Relaxed structures: amorphous B45N45H10 at 3.070 g/cm³

A learned potential made each cell by melting and quenching, and DFT then relaxed it at 0 K.

A cell of the glass, at a fixed density (B48H10N48), relaxed in r2SCAN+rVV10:
106
Lattice="8.6614 0 0 0 8.6614 0 0 0 8.6614" pbc="T T T"
N 6.388 4.797 0.015
N 4.178 5.197 0.193
N 6.692 1.618 0.331
B 8.038 7.532 0.262
B 3.38 3.719 0.369
N 8.66 3.061 0.514
B 3.381 0.413 0.564
H 6.825 4.066 0.574
B 2.257 6.98 0.705
N 3.518 7.554 0.68
N 0.011 0.193 0.953
B 5.343 2.085 0.978
B 5.364 5.578 1.046
N 5.643 7.17 1.03
N 7.916 6.469 1.235
B 7.653 1.167 1.324
N 4.552 0.845 1.449
H 1.955 1.733 1.503
N 2.288 0.771 1.587
N 1.05 4.725 1.62
B 4.533 7.933 1.679
N 3.184 3.652 1.843
B 0.165 3.465 1.974
B 0.445 6.066 2.037
B 6.695 6.735 2.007
N 1.576 7.108 1.965
B 1.106 8.57 2.023
N 5.444 2.916 2.22
H 6.946 4.558 2.241
B 2.174 4.429 2.527
N 5.683 5.596 2.508
B 3.394 0.774 2.681
B 4.291 3.487 2.709
N 7.297 1.46 2.756
N 7.557 3.929 2.76
N 0.822 2.473 2.901
H 3.239 5.926 2.926
B 6.553 2.804 3.12
B 2.688 6.97 3.121
N 3.838 7.988 3.064
N 6.87 7.672 3.168
B 6.501 0.391 3.302
N 0.566 0.051 3.485
N 0 6.083 3.543
B 8.629 1.505 3.596
B 2.079 2.687 3.55
B 4.902 5.532 3.707
N 3.027 1.605 3.793
B 8.091 4.776 3.816
B 8.193 7.552 3.816
H 6.292 7.18 3.9
N 4.141 4.217 4.04
B 2.48 4.156 4.178
N 5.624 0.484 4.35
B 4.619 8.006 4.42
N 2.025 7.041 4.555
N 6.09 2.858 4.812
N 5.05 6.553 4.767
B 0.72 6.348 4.91
B 1.145 8.331 4.882
N 8.209 1.829 5.031
N 8.226 4.285 5.077
B 3.092 1.334 5.204
H 2.703 6.583 5.169
B 5.878 1.461 5.297
B 4.756 3.574 5.274
N 8.439 7.649 5.317
B 7.486 3.095 5.486
N 3.781 8.606 5.527
N 1.993 4.263 5.645
H 7.275 5.536 5.626
H 3.023 7.983 5.717
N 1.654 0.792 5.908
B 0.7 4.926 5.879
B 0.263 1.353 6.07
N 3.687 2.561 6.079
B 5.404 6.125 6.164
H 3.836 4.898 6.443
N 4.849 4.685 6.469
N 6.93 6.001 6.483
B 2.539 3.464 6.646
B 7.75 7.304 6.651
N 5.584 1.088 6.753
B 4.456 8.612 6.827
N 7.226 3.355 7.024
H 6.254 3.108 7.106
B 4.32 1.969 7.316
N 4.757 7.124 7.276
B 2.025 0.595 7.355
N 8.306 1.219 7.375
B 7.395 4.873 7.487
N 0.266 4.951 7.546
B 0.964 6.205 7.564
N 0.219 7.406 7.634
B 6.786 0.81 7.691
N 3.415 0.738 7.763
N 6.91 8.011 7.882
B 5.078 4.317 8.017
N 2.242 6.435 8.046
B 0.578 0.283 8.126
N 2.268 3.555 8.076
B 7.825 2.478 8.194
B 3.691 6.482 8.231
B 5.748 7.417 8.298
N 4.619 2.882 8.463
B 0.97 4.058 8.649

A cell of the glass, at a fixed density (B49H11N48), relaxed in r2SCAN+rVV10:
108
Lattice="8.6897 0 0 0 8.6897 0 0 0 8.6897" pbc="T T T"
B 8.387 2.714 0.075
B 6.75 4.63 0.074
N 2.385 2.049 0.322
N 7.455 7.622 0.537
B 1.372 0.836 0.574
N 0.93 5.529 0.574
B 2.502 5.682 0.744
H 4.81 4.56 0.814
B 7.655 0.294 0.858
H 4.878 2.381 0.917
B 1.165 6.98 1.027
B 4.608 8.368 0.958
N 4.878 7.003 1.172
B 3.023 2.822 1.497
N 0.082 3.071 1.499
N 2.97 4.482 1.453
N 7.37 5.165 1.482
H 2.437 6.709 1.547
B 0.159 4.652 1.644
N 4.332 2.205 1.752
B 7.554 6.753 1.762
B 4.427 0.732 2.083
H 3.345 0.187 2.167
N 1.29 0.802 2.159
N 7.539 0.715 2.297
N 0.315 7.228 2.276
B 5.416 6.481 2.396
B 1.005 2.287 2.489
B 7.661 2.303 2.45
N 6.437 2.965 2.544
B 6.554 4.431 2.614
B 0.172 0.03 2.707
B 2.276 4.34 2.712
N 2.29 2.863 2.814
N 5.197 5.144 2.862
B 5.199 2.337 2.96
N 0.943 4.952 3.028
N 6.622 7.11 3.027
H 3.08 7.013 3.158
B 6.553 0.011 3.39
N 5.233 0.767 3.387
B 0.948 6.479 3.449
B 4.203 4.437 3.491
B 1.993 0.085 3.658
N 0.075 2.549 3.692
N 7.373 4.714 3.825
H 3.083 4.918 3.766
N 2.316 7.277 3.779
N 4.329 3.055 3.989
B 0.051 4.071 3.992
B 2.905 2.474 4.129
B 7.214 6.164 4.211
N 0.585 0.211 4.264
N 2.926 0.938 4.467
H 6.832 4.166 4.483
B 4.391 0.429 4.575
B 0.219 1.548 4.683
N 0.014 6.603 4.68
N 7.069 0.125 4.822
H 2.344 3.071 4.995
N 4.488 7.793 5.174
B 8.352 8.021 5.201
N 6.396 2.581 5.304
B 4.937 2.74 5.315
B 3.119 7.132 5.304
B 7.11 1.429 5.4
N 0.399 4.25 5.419
N 6.486 6.182 5.474
H 4.596 1.511 5.616
H 4.055 5.223 5.569
B 0.607 5.625 5.662
N 3.163 5.73 5.665
B 2.508 0.719 5.942
B 5.546 7.096 5.914
N 8.487 1.792 6.093
B 6.352 3.732 6.16
N 4.936 3.926 6.217
B 0.172 3.216 6.381
B 7.009 5.188 6.415
N 2.353 8.004 6.381
N 8.372 8.013 6.815
N 2.499 1.716 6.855
B 2.66 5.479 7.003
N 1.155 5.993 6.961
B 1.071 7.555 7.186
B 8.044 0.73 7.303
N 5.726 7.188 7.45
N 6.471 0.871 7.569
B 4.429 3.83 7.575
N 2.92 4.092 7.58
B 5.434 8.595 7.64
B 2.033 2.862 7.676
N 0.575 3.508 7.731
N 7.565 5.548 7.729
B 0.392 5.141 7.936
B 7.283 7.064 7.854
B 2.934 7.786 7.915
B 3.514 1.518 8.035
B 6.04 2.187 8.035
N 4.663 2.439 8.008
N 4.061 0.086 8.237
N 3.264 6.332 8.183
N 6.992 3.162 8.446
B 4.767 6.276 8.526
H 2.809 4.224 8.585
N 5.224 4.846 8.603
N 8.578 1.168 8.68
N 1.584 8.039 8.67

A cell of the glass, at a fixed density (B48H11N49), relaxed in r2SCAN+rVV10:
108
Lattice="8.6973 0 0 0 8.6973 0 0 0 8.6973" pbc="T T T"
N 5.682 8.325 0.041
N 4.915 2.077 0.072
N 8.657 5.03 0.146
B 0.441 6.585 0.202
B 2.001 0.478 0.315
N 3.189 8.296 0.262
N 6.33 5.781 0.393
B 6.801 7.268 0.483
H 0.71 4.577 0.65
B 5.189 3.341 0.656
N 6.8 3.31 0.827
N 3.819 5.889 0.782
B 5.288 0.899 0.947
N 1.918 1.982 0.94
B 7.386 4.78 0.927
B 3.186 4.559 1.207
N 8.622 0.569 1.343
B 5.122 5.772 1.257
B 0.581 1.831 1.652
N 0.841 6.883 1.69
B 3.03 8.408 1.734
N 4.152 3.524 1.819
N 4.029 0.846 2.032
B 1.094 8.419 1.958
N 6.309 1.164 2.079
B 3.213 2.135 2.109
B 6.921 2.569 2.134
H 1.292 4.205 2.133
N 7.169 7.383 2.152
B 7.492 0.221 2.35
N 7.829 5.072 2.325
N 8.523 2.682 2.508
H 8.549 4.365 2.452
N 2.13 4.67 2.467
B 8.365 6.466 2.524
N 5.442 5.533 2.724
B 1.791 6.162 2.704
N 2.964 7.261 2.822
B 6.045 6.908 3.011
B 5.153 0.773 3.081
B 4.796 4.094 3.069
N 6.178 3.335 3.232
N 2.501 2.187 3.404
B 6.844 4.666 3.375
H 2.3 7.824 3.369
N 5.332 8.035 3.49
N 1.042 0.086 3.597
B 2.352 3.584 3.787
B 8.2 0.513 3.879
B 0.04 2.802 3.934
N 0.625 6.244 3.877
B 3.986 7.57 3.922
B 2.191 1.009 4.328
N 3.83 4.039 4.327
H 6.586 6.496 4.344
N 5.104 1.521 4.441
B 6.305 2.416 4.429
N 7.793 1.887 4.61
B 0.671 7.569 4.581
N 1.022 3.638 4.717
N 7.402 4.797 4.706
B 6.512 7.672 4.712
N 3.414 0.009 4.856
B 0.134 5.094 4.895
N 7.935 8.119 4.938
N 3.935 6.531 4.965
B 3.473 5.217 5.143
B 4.387 2.973 5.271
B 4.712 0.487 5.499
H 7.908 1.783 5.628
N 5.839 3.189 5.595
N 1.56 1.351 5.678
B 3.059 7.562 5.774
B 6.555 4.446 5.891
N 1.554 7.529 5.889
N 5.763 8.014 5.91
H 7.934 8.483 5.892
B 1.187 2.697 6.012
B 4.955 6.742 6.232
N 2.611 5.123 6.255
H 5.986 2.562 6.371
N 0.224 5.493 6.38
N 5.721 5.548 6.548
B 1.388 0.239 6.559
N 3.703 2.969 6.626
H 8.2 6.207 6.561
B 1.542 6.165 6.657
N 4.675 0.815 6.961
B 3.013 4.108 7.147
N 3.863 7.221 7.148
N 0.817 3.133 7.328
N 7.154 3.976 7.306
B 6.122 0.32 7.387
B 8.627 4.387 7.434
B 4.312 2.042 7.522
N 7.298 1.244 7.685
B 6.165 5.101 7.771
N 1.082 0.403 7.919
B 4.33 8.343 7.979
B 7.056 2.646 8.123
N 1.728 6.382 8.125
B 8.392 0.26 8.439
H 1.91 5.386 8.365
N 8.023 7.487 8.399
B 1.752 2.937 8.496
H 5.018 4.171 8.456
B 3.124 6.818 8.461
N 2.623 4.022 8.592
